Relaxed point defects in Ge6Si3P4S12 (P-43m)

Each is one defect in a periodic cell, named by the atoms that it adds and removes. Nearby atoms may have rearranged, and its site needn't be the most stable one. Unless it was free, the lattice is the bulk crystal's, which may come from another functional.

One interstitial P atom (Ge12P9S24Si6, charge -3, atomic moments summing to 1.8 μB), loosely relaxed in r2SCAN:
51
Lattice="10.7992 10.7992 0 10.7992 0 -10.7992 0 10.7992 -10.7992" pbc="T T T"
P 12.294 12.29 -20.086
P 20.264 20.053 -20.048
Ge 10.888 10.797 -19.049
S 9.563 11.938 -17.587
S 11.981 9.69 -17.433
P 16.207 16.22 -16.275
Si 10.671 10.818 -16.159
S 9.416 9.672 -14.883
S 11.778 11.976 -14.759
Ge 10.659 10.689 -13.272
S 15.698 12.398 -12.414
P 12.21 9.33 -12.316
P 12.276 20.061 -12.27
P 9.204 12.166 -12.174
P 20.148 12.175 -12.184
S 4.477 12.15 -12.052
S 11.773 14.744 -11.964
S 11.906 3.996 -11.933
S 9.514 6.688 -11.868
S 17.712 9.511 -11.876
S 9.507 17.536 -11.906
S 6.787 9.459 -11.799
Ge 13.406 11.429 -11.459
Si 16.374 11.035 -11.054
Ge 2.557 11.075 -11.079
Si 10.74 5.368 -10.765
Ge 10.85 8.268 -10.846
Si 5.469 10.816 -10.78
Si 10.65 16.125 -10.799
Ge 10.85 19.017 -10.804
Ge 10.779 2.48 -10.716
Ge 8.307 10.654 -10.667
Ge 19.163 10.689 -10.689
Ge 10.668 13.24 -10.686
S 14.745 10.081 -10.119
S 3.921 9.783 -9.771
S 11.998 6.703 -9.682
S 11.948 17.415 -9.679
S 9.586 4.015 -9.582
S 9.423 14.832 -9.644
S 17.695 11.864 -9.521
S 6.821 11.783 -9.424
P 9.431 9.223 -9.252
P 12.221 12.262 -9.347
Ge 10.852 10.806 -8.275
S 11.991 9.636 -6.708
S 9.523 11.836 -6.695
Si 10.741 10.73 -5.37
S 9.58 9.558 -4.012
S 11.911 11.896 -4.001
Ge 10.777 10.692 -2.479

One interstitial P atom (Ge12P9S24Si6, charge +2, atomic moments summing to 0.5 μB), loosely relaxed in r2SCAN:
51
Lattice="10.7992 10.7992 0 10.7992 0 -10.7992 0 10.7992 -10.7992" pbc="T T T"
P 12.175 12.372 -20.052
P 19.992 20.201 -20.102
Ge 10.74 10.812 -19.054
S 11.982 9.553 -17.672
S 9.641 11.89 -17.433
Si 10.889 10.664 -16.213
S 12.147 11.774 -14.869
S 9.806 9.423 -14.832
Ge 10.976 10.623 -13.376
P 9.403 12.194 -12.413
P 20.176 12.253 -12.336
S 9.493 17.732 -12.159
S 6.682 9.87 -12.136
S 3.856 12.128 -12.11
S 11.739 14.9 -12.137
P 12.325 20.085 -12.068
P 12.331 9.292 -12.037
S 11.934 4.132 -11.864
S 9.587 6.831 -11.901
S 17.448 9.733 -11.921
S 14.751 12.077 -11.881
P 7.57 14.018 -11.315
Si 5.315 11.07 -11.054
Si 10.532 16.279 -11.079
Ge 8.333 10.774 -10.929
Ge 10.816 13.264 -10.923
Ge 10.73 2.574 -10.803
Ge 19.025 10.889 -10.836
Si 10.688 5.425 -10.704
Ge 10.743 8.275 -10.66
Ge 2.495 10.939 -10.689
Ge 13.325 10.888 -10.65
Si 16.175 10.961 -10.721
Ge 10.655 19.1 -10.722
S 6.897 12.44 -9.973
S 9.151 14.712 -9.987
S 9.466 4.025 -9.66
S 17.594 12.158 -9.674
S 11.524 17.338 -9.566
S 4.262 10.064 -9.545
S 11.766 6.752 -9.407
S 14.865 9.869 -9.416
P 9.202 9.419 -9.283
P 12.16 12.403 -9.266
Ge 10.675 10.91 -8.209
S 11.92 9.671 -6.836
S 9.583 11.992 -6.599
Si 10.832 10.764 -5.343
S 9.746 9.529 -3.98
S 12.082 11.856 -3.999
Ge 10.886 10.733 -2.473

One interstitial P atom (Ge12P9S24Si6, charge -2, atomic moments summing to 1.2 μB), loosely relaxed in r2SCAN:
51
Lattice="10.7992 10.7992 0 10.7992 0 -10.7992 0 10.7992 -10.7992" pbc="T T T"
P 12.326 12.261 -20.112
P 20.267 20.056 -20.058
Ge 10.893 10.775 -19.035
S 9.678 11.998 -17.608
S 12.02 9.673 -17.453
P 16.212 16.237 -16.293
Si 10.75 10.834 -16.161
S 9.45 9.716 -14.915
S 11.879 11.955 -14.76
Ge 10.696 10.706 -13.286
S 15.649 12.322 -12.419
P 12.18 9.311 -12.282
P 12.334 20.108 -12.252
P 9.249 12.243 -12.249
P 20.166 12.187 -12.199
S 4.061 11.96 -11.95
S 9.688 17.596 -11.998
S 11.929 4.05 -11.915
S 17.724 9.493 -11.871
S 6.725 9.593 -11.946
S 11.892 14.748 -11.944
S 9.453 6.652 -11.838
Ge 13.405 11.393 -11.408
Si 16.359 10.994 -11.04
Ge 10.812 2.496 -10.761
Ge 10.758 8.282 -10.842
Ge 2.546 10.791 -10.786
Si 5.407 10.778 -10.776
Ge 8.267 10.759 -10.775
Si 10.758 16.149 -10.829
Ge 10.896 19.027 -10.772
Si 10.723 5.387 -10.728
Ge 19.163 10.695 -10.707
Ge 10.701 13.271 -10.705
S 14.748 10.056 -10.066
S 9.458 14.903 -9.714
S 12.021 17.445 -9.665
S 11.904 6.76 -9.618
S 4.045 9.619 -9.604
S 6.739 11.935 -9.597
S 9.65 3.961 -9.534
S 17.704 11.869 -9.543
P 9.293 9.293 -9.313
P 12.172 12.246 -9.314
Ge 10.738 10.826 -8.278
S 11.885 9.592 -6.764
S 9.428 11.806 -6.64
Si 10.712 10.702 -5.384
S 11.928 11.895 -4.062
S 9.652 9.511 -3.946
Ge 10.82 10.75 -2.496

One interstitial Si atom (Ge12P8S24Si7, charge +2), relaxed in r2SCAN:
51
Lattice="10.7992 10.7992 0 10.7992 0 -10.7992 0 10.7992 -10.7992" pbc="T T T"
P 12.198 12.38 -20.115
P 20.02 20.178 -20.133
Ge 10.734 10.849 -19.119
S 11.918 9.667 -17.624
S 9.559 12.003 -17.595
Si 10.746 10.831 -16.282
S 9.599 9.639 -14.895
S 11.935 11.991 -14.903
Ge 10.831 10.756 -13.451
P 20.127 12.269 -12.316
P 12.201 9.402 -12.156
S 3.939 12.067 -12.095
P 9.417 12.165 -12.11
S 9.556 17.67 -12.14
P 12.318 20.1 -12.123
S 11.895 4.122 -11.979
S 17.468 9.706 -11.991
S 6.741 9.765 -11.99
S 11.819 14.841 -12.029
S 9.539 6.845 -11.914
S 14.761 12.074 -11.916
Si 7.687 13.895 -11.576
Si 5.348 11.011 -10.957
Si 10.591 16.25 -10.998
Ge 10.729 2.593 -10.832
Si 10.72 5.443 -10.785
Si 16.156 10.882 -10.789
Ge 19.005 10.858 -10.84
Ge 10.7 19.086 -10.752
Ge 10.724 8.295 -10.716
Ge 8.301 10.697 -10.705
Ge 2.51 10.913 -10.73
Ge 13.304 10.89 -10.725
Ge 10.891 13.295 -10.721
S 6.861 12.351 -9.917
S 9.239 14.746 -9.948
S 9.538 4.077 -9.654
S 17.53 12.049 -9.652
S 11.902 6.784 -9.592
S 14.808 9.707 -9.596
S 11.624 17.388 -9.564
S 4.195 9.982 -9.531
P 9.288 9.324 -9.154
P 12.273 12.329 -9.166
Ge 10.77 10.842 -8.136
S 11.986 9.64 -6.713
S 9.632 11.977 -6.599
Si 10.846 10.771 -5.292
S 9.712 9.558 -3.954
S 12.048 11.91 -3.949
Ge 10.847 10.763 -2.447

One interstitial Si atom (Ge12P8S24Si7, charge +1, atomic moments summing to 0.4 μB), loosely relaxed in r2SCAN:
51
Lattice="10.7992 10.7992 0 10.7992 0 -10.7992 0 10.7992 -10.7992" pbc="T T T"
P 12.17 12.383 -20.073
P 20.015 20.213 -20.087
Ge 10.729 10.857 -19.041
S 11.951 9.637 -17.617
S 9.605 11.966 -17.463
Si 10.823 10.759 -16.18
S 9.71 9.538 -14.829
S 12.04 11.882 -14.833
Ge 10.871 10.716 -13.312
P 9.253 12.332 -12.393
P 20.159 12.238 -12.345
P 12.349 9.254 -12.195
P 12.315 20.095 -12.091
S 9.592 6.814 -11.965
S 6.66 9.798 -11.986
S 14.789 12.015 -11.971
S 3.907 12.121 -12.002
S 11.786 14.929 -12.019
S 9.487 17.698 -12.027
S 11.917 4.098 -11.939
S 17.494 9.681 -11.949
Si 7.491 14.097 -11.299
Ge 8.316 10.828 -10.891
Si 5.34 11.047 -10.888
Ge 10.763 13.281 -10.905
Si 10.551 16.257 -10.915
Ge 10.729 2.562 -10.83
Si 10.698 5.418 -10.777
Ge 10.795 8.271 -10.769
Ge 13.33 10.814 -10.775
Si 16.182 10.904 -10.783
Ge 19.036 10.861 -10.839
Ge 2.488 10.92 -10.685
Ge 10.687 19.108 -10.699
S 6.863 12.339 -9.832
S 9.257 14.743 -9.849
S 9.477 4.036 -9.703
S 17.569 12.114 -9.704
S 11.819 6.734 -9.515
S 14.863 9.789 -9.518
S 4.165 9.994 -9.483
S 11.612 17.423 -9.509
P 9.284 9.391 -9.35
P 12.209 12.33 -9.363
Ge 10.755 10.857 -8.265
S 11.976 9.646 -6.837
S 9.646 11.964 -6.671
Si 10.862 10.752 -5.379
S 9.755 9.53 -4.015
S 12.075 11.863 -4.012
Ge 10.877 10.732 -2.492

One interstitial Ge atom (Ge13P8S24Si6, charge +2), loosely relaxed in r2SCAN:
51
Lattice="10.7992 10.7992 0 10.7992 0 -10.7992 0 10.7992 -10.7992" pbc="T T T"
P 12.2 12.378 -20.123
P 20.022 20.184 -20.135
Ge 10.731 10.858 -19.118
S 11.909 9.681 -17.614
S 9.555 12.02 -17.601
Si 10.734 10.849 -16.279
S 9.582 9.658 -14.896
S 11.919 12.011 -14.899
Ge 10.823 10.764 -13.45
P 20.117 12.277 -12.317
P 12.206 9.406 -12.175
S 3.957 12.035 -12.075
P 9.411 12.168 -12.108
S 9.567 17.655 -12.11
P 12.304 20.105 -12.15
S 11.894 4.117 -11.998
S 6.749 9.724 -11.956
S 17.473 9.708 -12
S 11.839 14.84 -12.004
S 9.546 6.845 -11.929
S 14.764 12.075 -11.928
Ge 7.624 13.947 -11.564
Si 10.63 16.257 -10.961
Si 5.342 10.955 -10.924
Ge 10.732 2.592 -10.841
Si 10.726 5.443 -10.802
Si 16.156 10.882 -10.801
Ge 19.004 10.861 -10.843
Ge 10.709 19.101 -10.754
Ge 10.734 8.295 -10.732
Ge 8.302 10.697 -10.693
Ge 2.495 10.896 -10.737
Ge 13.307 10.891 -10.739
Ge 10.881 13.301 -10.712
S 6.824 12.279 -9.85
S 9.298 14.783 -9.879
S 9.546 4.081 -9.665
S 17.525 12.048 -9.657
S 11.916 6.781 -9.616
S 14.809 9.702 -9.614
S 11.685 17.431 -9.571
S 4.149 9.912 -9.54
P 9.303 9.313 -9.16
P 12.28 12.325 -9.177
Ge 10.781 10.835 -8.15
S 11.992 9.647 -6.713
S 9.631 11.973 -6.623
Si 10.84 10.777 -5.303
S 9.7 9.569 -3.967
S 12.032 11.923 -3.957
Ge 10.831 10.773 -2.457

One interstitial Ge atom (Ge13P8S24Si6, charge +1, atomic moments summing to 0.5 μB), loosely relaxed in r2SCAN:
51
Lattice="10.7992 10.7992 0 10.7992 0 -10.7992 0 10.7992 -10.7992" pbc="T T T"
P 12.177 12.375 -20.088
P 20.025 20.211 -20.095
Ge 10.731 10.861 -19.046
S 11.946 9.651 -17.608
S 9.599 11.981 -17.481
Si 10.808 10.78 -16.185
S 9.688 9.563 -14.836
S 12.015 11.911 -14.836
Ge 10.855 10.733 -13.318
P 9.253 12.323 -12.373
P 20.143 12.252 -12.34
P 12.338 9.27 -12.216
P 12.296 20.108 -12.127
S 11.92 4.095 -11.955
S 9.597 6.813 -11.974
S 17.497 9.681 -11.955
S 6.674 9.755 -11.967
S 14.794 12.017 -11.979
S 3.936 12.088 -11.985
S 11.81 14.917 -12.009
S 9.506 17.675 -12.008
Ge 7.398 14.176 -11.24
Ge 8.308 10.82 -10.873
Si 5.338 10.981 -10.859
Ge 10.759 13.29 -10.89
Si 10.602 16.258 -10.889
Ge 10.733 2.565 -10.836
Si 10.71 5.42 -10.789
Ge 10.8 8.274 -10.782
Ge 13.327 10.82 -10.79
Si 16.18 10.899 -10.79
Ge 19.034 10.86 -10.838
Ge 2.48 10.902 -10.701
Ge 10.699 19.116 -10.712
S 6.83 12.244 -9.76
S 9.338 14.773 -9.782
S 9.495 4.044 -9.701
S 17.562 12.104 -9.698
S 11.842 6.739 -9.541
S 14.854 9.779 -9.538
S 4.12 9.911 -9.503
S 11.685 17.462 -9.531
P 12.214 12.326 -9.365
P 9.296 9.38 -9.349
Ge 10.763 10.851 -8.27
S 11.979 9.652 -6.828
S 9.642 11.968 -6.692
Si 10.851 10.764 -5.387
S 9.731 9.551 -4.027
S 12.053 11.887 -4.02
Ge 10.853 10.753 -2.505

S in place of one Ge atom (Ge11P8S25Si6, charge +2), relaxed in r2SCAN:
50
Lattice="10.7992 10.7992 0 10.7992 0 -10.7992 0 10.7992 -10.7992" pbc="T T T"
P 12.294 12.198 -20.197
P 20.099 20.117 -20.123
Ge 10.809 10.707 -19.047
S 9.84 12.1 -17.62
S 12.014 9.616 -17.538
Si 10.88 10.861 -16.188
S 9.615 9.709 -14.918
S 12.004 11.994 -14.786
Ge 10.765 10.804 -13.334
P 12.219 9.324 -12.272
P 9.267 12.283 -12.286
P 20.097 12.279 -12.274
P 12.297 20.206 -12.198
S 9.836 17.621 -12.105
S 12.019 4.059 -11.975
S 6.655 9.621 -11.968
S 17.534 9.629 -11.968
S 14.804 11.97 -11.966
S 12.005 14.785 -11.999
S 9.616 6.679 -11.89
S 3.817 11.909 -11.899
Ge 10.808 2.553 -10.884
Si 10.88 16.189 -10.868
Ge 10.766 8.262 -10.792
S 2.461 10.805 -10.8
Si 5.395 10.798 -10.799
Ge 8.251 10.793 -10.8
Ge 13.293 10.799 -10.799
Si 16.155 10.799 -10.798
Ge 19.02 10.798 -10.799
Ge 10.763 13.336 -10.808
Si 10.879 5.409 -10.732
Ge 10.811 19.045 -10.713
S 3.817 9.702 -9.696
S 9.614 14.921 -9.714
S 11.999 6.81 -9.597
S 14.804 9.631 -9.63
S 6.658 11.964 -9.626
S 17.533 11.963 -9.627
S 12.019 17.535 -9.623
S 9.838 3.981 -9.492
P 9.269 9.31 -9.313
P 12.215 12.272 -9.327
Ge 10.763 10.792 -8.263
S 12 9.603 -6.809
S 9.611 11.889 -6.681
Si 10.876 10.738 -5.409
S 12.012 11.986 -4.062
S 9.837 9.5 -3.976
Ge 10.808 10.893 -2.552

S in place of one Ge atom (Ge11P8S25Si6, charge +1, atomic moments summing to 0.6 μB), loosely relaxed in r2SCAN:
50
Lattice="10.7992 10.7992 0 10.7992 0 -10.7992 0 10.7992 -10.7992" pbc="T T T"
P 12.21 12.145 -20.188
P 20.055 20.106 -20.107
Ge 10.754 10.702 -19.024
S 9.724 12.019 -17.558
S 11.957 9.568 -17.535
Si 10.832 10.797 -16.174
S 9.615 9.645 -14.856
S 12.003 11.939 -14.814
Ge 10.794 10.775 -13.32
P 12.258 9.308 -12.257
P 20.071 12.264 -12.261
P 9.33 12.241 -12.247
S 4.37 12.295 -12.227
P 12.204 20.184 -12.149
S 11.983 4.013 -11.959
S 6.758 9.63 -11.962
S 17.519 9.623 -11.967
S 14.809 11.967 -11.961
S 9.72 17.556 -12.026
S 9.636 6.706 -11.912
S 12.006 14.811 -11.947
Si 5.467 11.006 -10.988
S 2.365 10.9 -10.906
Ge 10.761 2.53 -10.836
Si 10.848 5.385 -10.754
Ge 10.812 8.241 -10.776
Ge 8.299 10.761 -10.763
Ge 13.307 10.789 -10.788
Si 16.158 10.796 -10.793
Ge 19.009 10.79 -10.79
Ge 10.795 13.317 -10.785
Si 10.83 16.171 -10.806
Ge 10.749 19.02 -10.705
S 3.858 9.909 -9.919
S 9.613 14.853 -9.657
S 12.019 6.747 -9.613
S 14.82 9.624 -9.618
S 6.771 11.965 -9.618
S 17.52 11.966 -9.621
S 11.953 17.53 -9.574
S 9.724 4.008 -9.541
P 9.342 9.289 -9.292
P 12.253 12.257 -9.311
Ge 10.809 10.776 -8.242
S 12.017 9.615 -6.747
S 9.634 11.913 -6.707
Si 10.845 10.755 -5.385
S 9.716 9.545 -4.008
S 11.98 11.959 -4.013
Ge 10.756 10.837 -2.531

P in place of one Si atom (Ge12P9S24Si5, charge +1), loosely relaxed in r2SCAN:
50
Lattice="10.7992 10.7992 0 10.7992 0 -10.7992 0 10.7992 -10.7992" pbc="T T T"
P 12.275 12.284 -20.117
P 20.125 20.127 -20.127
Ge 10.792 10.793 -19.065
S 11.97 9.642 -17.552
S 9.642 11.985 -17.565
Si 10.799 10.817 -16.198
S 9.63 9.64 -14.844
S 11.955 11.984 -14.828
Ge 10.804 10.792 -13.328
P 12.277 9.326 -12.275
P 9.315 12.283 -12.282
P 20.124 12.271 -12.271
P 12.279 20.121 -12.28
S 11.971 4.047 -11.959
S 9.628 6.757 -11.96
S 17.557 9.628 -11.967
S 14.838 11.97 -11.967
S 11.959 14.83 -11.984
S 9.644 17.568 -11.986
S 6.684 9.663 -11.931
S 4.116 11.939 -11.926
Ge 10.791 2.535 -10.807
Si 10.799 5.402 -10.783
Ge 10.806 8.271 -10.808
Ge 2.467 10.805 -10.799
P 5.403 10.802 -10.795
Ge 8.329 10.799 -10.799
Ge 13.332 10.801 -10.799
Si 16.198 10.799 -10.8
Ge 19.062 10.798 -10.799
Ge 10.805 13.33 -10.793
Si 10.801 16.199 -10.817
Ge 10.794 19.067 -10.792
S 4.114 9.676 -9.662
S 6.689 11.933 -9.659
S 9.642 4.036 -9.614
S 11.953 6.769 -9.615
S 14.838 9.633 -9.631
S 17.557 11.965 -9.63
S 9.63 14.846 -9.641
S 11.97 17.552 -9.64
P 9.316 9.316 -9.318
P 12.274 12.274 -9.326
Ge 10.806 10.805 -8.27
S 11.956 9.615 -6.768
S 9.629 11.957 -6.756
Si 10.799 10.782 -5.4
S 9.644 9.613 -4.033
S 11.97 11.96 -4.047
Ge 10.792 10.807 -2.533

Si in place of one S atom (Ge12P8S23Si7, charge -2), relaxed in r2SCAN:
50
Lattice="10.7992 10.7992 0 10.7992 0 -10.7992 0 10.7992 -10.7992" pbc="T T T"
P 20.11 20.11 -20.154
P 12.234 12.235 -20.149
Ge 10.769 10.769 -19.069
S 11.993 9.645 -17.625
S 9.639 11.987 -17.626
Si 10.963 10.962 -16.152
S 9.726 9.721 -14.88
Si 12.332 12.327 -14.884
Ge 11.006 10.998 -13.496
P 12.188 9.315 -12.31
P 9.321 12.186 -12.315
P 20.11 12.256 -12.278
P 12.255 20.109 -12.279
S 17.509 9.639 -12.003
S 14.809 11.952 -11.979
S 11.963 14.809 -11.97
S 9.639 17.504 -12.003
S 11.919 4.066 -11.946
S 9.594 6.771 -11.876
S 6.771 9.602 -11.876
S 4.061 11.92 -11.947
Ge 13.273 10.731 -10.859
Ge 10.734 13.272 -10.863
Ge 10.783 2.507 -10.799
Ge 2.504 10.782 -10.8
Si 16.158 10.804 -10.808
Ge 19.051 10.766 -10.818
Si 10.806 16.155 -10.806
Ge 10.765 19.047 -10.82
Si 10.743 5.396 -10.737
Ge 10.82 8.293 -10.728
Si 5.394 10.747 -10.737
Ge 8.292 10.83 -10.727
S 17.548 11.953 -9.651
S 11.953 17.546 -9.651
S 9.577 3.983 -9.625
S 3.983 9.578 -9.627
S 14.826 9.638 -9.626
S 9.637 14.822 -9.629
S 11.892 6.687 -9.51
S 6.681 11.899 -9.508
P 12.243 12.242 -9.383
P 9.29 9.294 -9.242
Ge 10.789 10.789 -8.29
S 11.995 9.663 -6.746
S 9.663 11.995 -6.747
Si 10.815 10.815 -5.403
S 9.636 9.636 -4.059
S 11.969 11.968 -4.018
Ge 10.787 10.787 -2.515

Ge in place of one S atom (Ge13P8S23Si6, charge -2), relaxed in r2SCAN:
50
Lattice="10.7992 10.7992 0 10.7992 0 -10.7992 0 10.7992 -10.7992" pbc="T T T"
P 12.229 12.231 -20.159
P 20.102 20.102 -20.165
Ge 10.763 10.763 -19.087
S 11.988 9.642 -17.639
S 9.633 11.98 -17.642
Si 10.969 10.969 -16.171
S 9.748 9.744 -14.875
Ge 12.395 12.388 -14.889
Ge 11.02 11.009 -13.477
P 12.189 9.31 -12.303
P 9.318 12.186 -12.311
P 20.109 12.253 -12.284
P 12.253 20.108 -12.286
S 17.501 9.64 -12.01
S 14.804 11.956 -11.975
S 11.969 14.804 -11.964
S 9.641 17.497 -12.008
S 11.911 4.071 -11.948
S 9.582 6.772 -11.867
S 6.772 9.593 -11.866
S 4.064 11.912 -11.948
Ge 13.27 10.732 -10.856
Ge 10.736 13.268 -10.859
Ge 10.777 2.508 -10.804
Ge 2.504 10.775 -10.803
Si 16.155 10.805 -10.81
Ge 19.047 10.764 -10.826
Si 10.808 16.152 -10.807
Ge 10.765 19.044 -10.828
Si 10.735 5.396 -10.733
Ge 10.815 8.291 -10.719
Si 5.393 10.74 -10.731
Ge 8.289 10.828 -10.717
S 17.547 11.95 -9.655
S 11.951 17.545 -9.654
S 9.571 3.979 -9.624
S 3.979 9.571 -9.625
S 14.824 9.638 -9.626
S 9.638 14.819 -9.629
S 11.888 6.682 -9.503
S 6.674 11.895 -9.5
P 12.239 12.236 -9.374
P 9.289 9.294 -9.231
Ge 10.788 10.787 -8.28
S 11.999 9.663 -6.739
S 9.663 12 -6.74
Si 10.818 10.818 -5.4
S 9.636 9.636 -4.062
S 11.973 11.973 -4.019
Ge 10.789 10.789 -2.52

Ge in place of one S atom (Ge13P8S23Si6, charge -1, atomic moments summing to 0.4 μB), loosely relaxed in r2SCAN:
50
Lattice="10.7992 10.7992 0 10.7992 0 -10.7992 0 10.7992 -10.7992" pbc="T T T"
P 12.239 12.24 -20.164
P 20.106 20.105 -20.171
Ge 10.772 10.772 -19.09
S 11.972 9.617 -17.638
S 9.612 11.97 -17.639
Si 10.934 10.935 -16.209
S 9.748 9.746 -14.862
Ge 12.373 12.369 -14.88
Ge 10.966 10.962 -13.387
P 20.11 12.255 -12.291
P 12.255 20.109 -12.291
P 12.216 9.302 -12.241
P 9.307 12.218 -12.244
S 11.908 4.065 -11.962
S 17.522 9.626 -12
S 4.062 11.91 -11.964
S 14.805 11.929 -11.976
S 11.936 14.805 -11.973
S 9.628 17.518 -12.001
S 9.561 6.761 -11.892
S 6.762 9.567 -11.894
Ge 10.775 2.512 -10.811
Si 10.732 5.391 -10.755
Ge 10.78 8.272 -10.752
Si 5.39 10.736 -10.757
Ge 13.295 10.744 -10.801
Ge 2.511 10.776 -10.812
Ge 8.271 10.787 -10.753
Si 16.174 10.789 -10.806
Ge 19.052 10.773 -10.831
Ge 10.749 13.294 -10.802
Si 10.792 16.172 -10.805
Ge 10.773 19.049 -10.832
S 17.552 11.958 -9.661
S 11.958 17.552 -9.66
S 9.582 3.989 -9.622
S 11.889 6.711 -9.551
S 3.99 9.585 -9.623
S 14.847 9.639 -9.599
S 6.709 11.897 -9.554
S 9.641 14.844 -9.601
P 9.318 9.322 -9.264
P 12.268 12.266 -9.345
Ge 10.808 10.808 -8.273
S 11.995 9.659 -6.747
S 9.66 11.996 -6.747
Si 10.816 10.816 -5.399
S 9.634 9.634 -4.064
S 11.974 11.971 -4.024
Ge 10.79 10.789 -2.529

S in place of one P atom (Ge24P15S49Si12, charge +1), loosely relaxed in r2SCAN:
100
Lattice="10.7992 -10.7992 -10.7992 10.7992 10.7992 -10.7992 10.7992 -10.7992 10.7992" pbc="T T T"
Ge 21.518 -0.081 -19.011
S 20.471 -1.128 -14.88
P 20.132 -9.315 -12.257
P 12.282 -1.468 -12.257
S 25.636 -9.621 -11.961
S 22.773 -6.749 -11.965
S 20.437 -4.036 -11.972
S 17.562 -1.161 -11.973
S 14.849 1.174 -11.966
S 11.979 4.037 -11.964
S 14.829 -9.569 -11.914
S 12.023 -6.768 -11.915
Ge 19.083 -10.775 -10.777
Ge 24.114 -10.79 -10.79
Si 26.967 -10.795 -10.792
Ge 21.602 -8.25 -10.788
Si 21.606 -5.388 -10.798
Ge 10.821 -2.516 -10.777
Ge 21.607 -2.527 -10.803
Ge 13.348 0.003 -10.79
Si 16.21 0.007 -10.799
Ge 19.072 0.008 -10.805
Ge 10.81 2.516 -10.791
Si 10.807 5.37 -10.795
Ge 10.802 8.223 -10.799
Si 16.223 -10.738 -10.739
Si 10.855 -5.375 -10.739
S 25.634 -11.963 -9.619
S 14.828 -11.912 -9.57
S 17.571 -9.584 -9.586
S 28.343 -9.623 -9.62
S 9.679 -6.771 -9.572
S 20.435 -6.737 -9.622
S 12.009 -4.029 -9.584
S 22.78 -4.032 -9.633
S 14.861 -1.164 -9.622
S 17.566 1.182 -9.636
S 9.637 4.038 -9.622
S 11.979 6.745 -9.624
S 12.13 -9.466 -9.468
P 20.13 -12.256 -9.317
P 23.065 -9.321 -9.32
P 9.341 -1.466 -9.317
P 20.139 -1.459 -9.339
P 12.279 1.466 -9.321
Ge 21.601 -10.788 -8.251
Ge 10.81 0.004 -8.251
S 22.773 -11.965 -6.75
S 12.027 -11.917 -6.771
S 9.683 -9.573 -6.769
S 9.633 1.175 -6.75
S 20.435 -9.622 -6.738
S 11.977 -1.163 -6.738
Si 21.606 -10.798 -5.39
Si 10.859 -10.742 -5.377
Si 10.8 0.009 -5.39
S 20.43 -1.168 -4.062
S 20.437 -11.971 -4.036
S 12.013 -9.588 -4.03
S 22.78 -9.634 -4.033
S 9.627 -1.159 -4.036
S 11.964 1.184 -4.034
Ge 10.822 -10.777 -2.517
Ge 21.607 -10.802 -2.527
Ge 10.797 0.01 -2.527
P 12.282 -12.257 -1.468
P 9.342 -9.316 -1.469
P 20.14 -9.337 -1.46
P 12.261 -1.459 -1.459
P 23.03 -1.486 -1.488
P 20.109 1.43 -1.488
S 17.563 -11.971 -1.161
S 14.861 -9.622 -1.163
S 11.976 -6.736 -1.164
S 20.432 -4.061 -1.17
S 9.625 -4.035 -1.161
S 17.536 -1.17 -1.168
S 20.47 -14.879 -1.126
S 6.718 -1.124 -1.127
Ge 21.514 -19.011 -0.082
Ge 2.587 -0.079 -0.082
Ge 13.347 -10.789 0.003
Si 16.209 -10.798 0.008
Ge 19.072 -10.8 0.008
Ge 10.809 -8.251 0.002
Si 10.799 -5.388 0.008
Ge 10.795 -2.526 0.008
Ge 19.02 0.001 0.001
S 14.849 -11.965 1.175
S 17.566 -9.632 1.181
S 9.633 -6.75 1.174
S 11.964 -4.031 1.182
P 20.112 -1.487 1.43
P 12.277 -9.321 1.466
Ge 10.807 -10.79 2.515
S 11.977 -11.962 4.037
S 9.634 -9.621 4.035
Si 10.803 -10.793 5.368
S 11.974 -9.619 6.743
Ge 10.8 -10.797 8.221
